Relaxed crystal structures

BaAs2 (Pc), relaxed in r2SCAN+rVV10:
{"group": "Pc", "cell": {"a": 6.58, "b": 12.606, "c": 8.099, "beta": 127.96}, "sites": [["Ba", "2a", 0, 0.0771, 0], ["Ba", "2a", 0.2791, 0.2741, 0.5697], ["Ba", "2a", 0.5516, 0.4163, 0.2027], ["As", "2a", 0.1051, 0.4885, 0.2394], ["As", "2a", 0.4305, 0.0777, 0.9055], ["As", "2a", 0.5727, 0.1083, 0.4622], ["As", "2a", 0.7189, 0.155, 0.2526], ["As", "2a", 0.8529, 0.3439, 1.0026], ["As", "2a", 0.898, 0.3467, 0.7138]]}

GaAlAs2 (R3m), relaxed in r2SCAN+rVV10:
{"group": "R3m", "cell": {"a": 4, "c": 19.594}, "sites": [["Ga", "3a", 0, 0, 0], ["Al", "3a", 0, 0, 0.4995], ["As", "3a", 0, 0, 0.125], ["As", "3a", 0, 0, 0.6247]]}

InGaAs2 (P-4m2), relaxed in r2SCAN+rVV10:
{"group": "P-4m2", "cell": {"a": 4.136, "c": 5.898}, "sites": [["In", "1a", 0, 0, 0], ["Ga", "1c", 0.5, 0.5, 0.5], ["As", "2g", 0, 0.5, 0.2702]]}

NaAs (P212121), relaxed in r2SCAN+rVV10:
{"group": "P2_12_12_1", "cell": {"a": 6.192, "b": 5.876, "c": 10.399}, "sites": [["Na", "4a", 0.4158, 0.9045, 0.042], ["Na", "4a", 0.1496, 0.6369, 0.327], ["As", "4a", 0.287, 0.1342, 0.2889], ["As", "4a", 0.4186, 0.4042, 0.1218]]}
